Relaxed structures from a DFT study of the aqueous equilibrium [Hf(OH)4(H2O)2] + CH2O2 ⇌ [Hf(CHO2)(OH)3(H2O)2] + H2O; ligand, in any protonation state: formate

They can include metastable forms and fragments. Learned potentials proposed many of the starting structures.

A dissolved species (1 C, 8 H, 1 Hf and 7 O atoms, singlet), relaxed in B3LYP-D4 in a continuum of water:
17
pbc="F F F"
Hf 0.376 0.845 -0.248
O -1.468 -0.139 -0.873
C -2.338 -0.96 -0.417
O -2.312 -1.483 0.711
H -3.171 -1.204 -1.109
O 2.147 1.099 0.66
O -0.616 2.482 0.333
O 0.884 1.461 -2.089
O -0.165 -0.295 1.677
O 1.173 -1.272 -0.844
H 2.415 0.761 1.525
H -0.403 3.062 1.077
H 1.409 0.976 -2.739
H -0.973 -0.859 1.495
H 0.512 -0.877 2.059
H 0.549 -2.016 -0.816
H 1.98 -1.581 -0.401

A dissolved species (1 C, 10 H, 1 Hf and 8 O atoms, singlet), relaxed in B3LYP-D4 in a continuum of water:
20
pbc="F F F"
Hf -0.514 -0.25 -0.184
O 0.728 1.606 -0.224
C 1.594 2.189 0.506
O 2.069 1.745 1.571
H 1.943 3.178 0.139
O -0.517 -2.293 -0.059
O 0.826 -0.552 1.683
O -2.79 -0.825 -0.535
O 1.546 -0.872 -1.128
O -0.948 0.278 -2.106
O -1.653 0.766 1.17
H 1.399 0.266 1.789
H -1.381 -2.727 -0.067
H 1.43 -1.309 1.62
H -3.033 -0.71 -1.469
H -3.352 -0.207 -0.038
H 1.748 -1.813 -1.002
H 2.337 -0.388 -0.838
H -0.238 0.622 -2.665
H -1.194 1.295 1.838

A dissolved species (1 C, 6 H, 1 Hf and 6 O atoms, singlet), relaxed in B3LYP-D4 in a continuum of water:
14
pbc="F F F"
Hf 0.041 0.488 0.461
O -0.927 0.267 -1.669
C 0.215 0.137 -2.188
O 1.243 0.153 -1.441
H 0.33 0.009 -3.28
O 0.02 -1.827 0.223
O 0.158 2.469 0.308
O -1.702 0.227 1.378
O 1.467 0.262 1.844
H -2.536 -0.104 1.019
H -0.362 -2.328 0.963
H -0.552 3.114 0.193
H 1.762 -0.584 2.207
H 0.843 -2.283 -0.018

A dissolved species (1 C, 8 H, 1 Hf and 7 O atoms, singlet), relaxed in B3LYP-D4 in a continuum of water:
17
pbc="F F F"
Hf -0.76 0.416 0.496
O 0.185 0.379 -1.475
C 0.888 -0.403 -2.202
O 1.217 -1.565 -1.897
H 1.216 0.014 -3.177
O -2.521 0.012 -0.384
O 1.479 0.599 1.151
O -1.3 -0.004 2.369
O -0.042 -1.759 0.402
O -0.791 2.415 0.626
H 0.453 -2.117 1.155
H -0.523 3.057 -0.045
H -2.71 0.188 -1.316
H 2.112 -0.029 0.765
H -1.297 -0.802 2.914
H 1.874 1.479 1.037
H 0.52 -1.879 -0.42

A dissolved species with 12 outer waters (1 C, 32 H, 1 Hf and 19 O atoms, singlet), relaxed in B3LYP-D4 in a continuum of water:
53
pbc="F F F"
Hf -1.54 0.133 -0.39
O -3.377 -1.041 -0.172
C -4.023 -1.694 0.714
O -3.583 -2.008 1.838
H -5.053 -1.996 0.433
O 0.294 0.943 -0.213
O -2.554 1.821 0.049
O -1.667 0.136 -2.411
O -1.425 -0.345 1.831
O -0.531 -1.941 -0.49
H 0.621 1.318 0.634
H -2.072 2.479 0.601
H -1.423 -0.664 -2.911
H -2.101 -1.027 2.063
H -0.545 -0.631 2.195
H -0.954 -2.671 0.044
H 0.427 -1.959 -0.216
O 4.342 2.056 -0.784
H 3.727 1.318 -1.035
H 5.233 1.685 -0.871
O 2.553 0.096 -1.324
H 1.695 0.463 -0.962
H 2.343 -0.139 -2.263
O 0.047 1.77 -3.757
H 0.449 2.388 -3.129
H -0.614 1.257 -3.222
O 1.071 -0.897 2.648
H 1.276 -1.432 3.429
H 1.514 -1.338 1.882
O -1.081 3.445 1.811
H -0.27 2.917 1.993
H -0.755 4.286 1.459
O 1.182 1.87 2.263
H 1.24 0.935 2.555
H 2.111 2.18 2.123
O -1.582 -3.873 1.044
H -0.925 -4.151 1.701
H -2.244 -3.357 1.546
O -0.329 -2.282 -3.252
H -0.556 -3.151 -3.614
H -0.394 -2.365 -2.274
O 2.038 -1.949 0.314
H 2.565 -2.753 0.19
H 2.396 -1.266 -0.318
O 1.72 -0.471 -3.885
H 1.057 -1.179 -3.726
H 1.178 0.35 -3.941
O -4.678 1.488 1.772
H -4.428 0.761 2.36
H -3.919 1.568 1.142
O 3.741 2.723 1.799
H 3.984 2.509 0.861
H 3.821 3.686 1.867

A dissolved species with 12 outer waters (1 C, 32 H, 1 Hf and 19 O atoms, singlet), relaxed in B3LYP-D4 in a continuum of water:
53
pbc="F F F"
Hf -0.7 1.211 -0.89
O -2.153 0.789 -2.419
C -2.972 -0.127 -2.783
O -3.078 -1.245 -2.251
H -3.622 0.133 -3.644
O 0.569 0.965 0.701
O -2.064 2.3 0.134
O 0.245 2.76 -1.789
O -1.533 -0.76 -0.091
O 0.608 -0.179 -2.108
H 0.652 0.096 1.12
H -1.845 2.483 1.068
H 0.796 2.653 -2.577
H -2.127 -1.167 -0.771
H -0.81 -1.413 0.149
H 0.195 -1.03 -2.438
H 1.437 -0.461 -1.636
O 0.804 -4.205 -1.143
H 0.662 -5.163 -1.127
H 1.753 -4.07 -1.396
O 0.526 -2.209 0.708
H 0.573 -3.079 0.251
H 0.323 -2.352 1.664
O -0.481 -2.484 -2.902
H -1.412 -2.355 -2.647
H -0.119 -3.16 -2.282
O 1.899 4.112 -0.046
H 2.498 3.379 0.2
H 1.274 3.684 -0.684
O 3.344 -3.464 -1.823
H 3.292 -2.579 -1.393
H 4.067 -3.925 -1.372
O -0.679 2.365 2.732
H -0.366 3.294 2.635
H -0.13 1.873 2.076
O 2.693 -1.078 -0.627
H 2.043 -1.428 0.025
H 3.072 -0.268 -0.225
O 3.174 1.527 0.487
H 3.567 1.501 1.372
H 2.2 1.365 0.627
O 0.357 4.867 2.101
H 0.943 4.607 1.344
H 0.951 5.27 2.751
O -4.523 1.096 0.329
H -4.382 0.393 0.98
H -3.637 1.53 0.248
O -2.155 -0.193 2.643
H -2.081 -0.33 1.676
H -1.823 0.713 2.784
O -0.222 -2.055 3.328
H -0.662 -2.798 3.768
H -0.938 -1.39 3.167
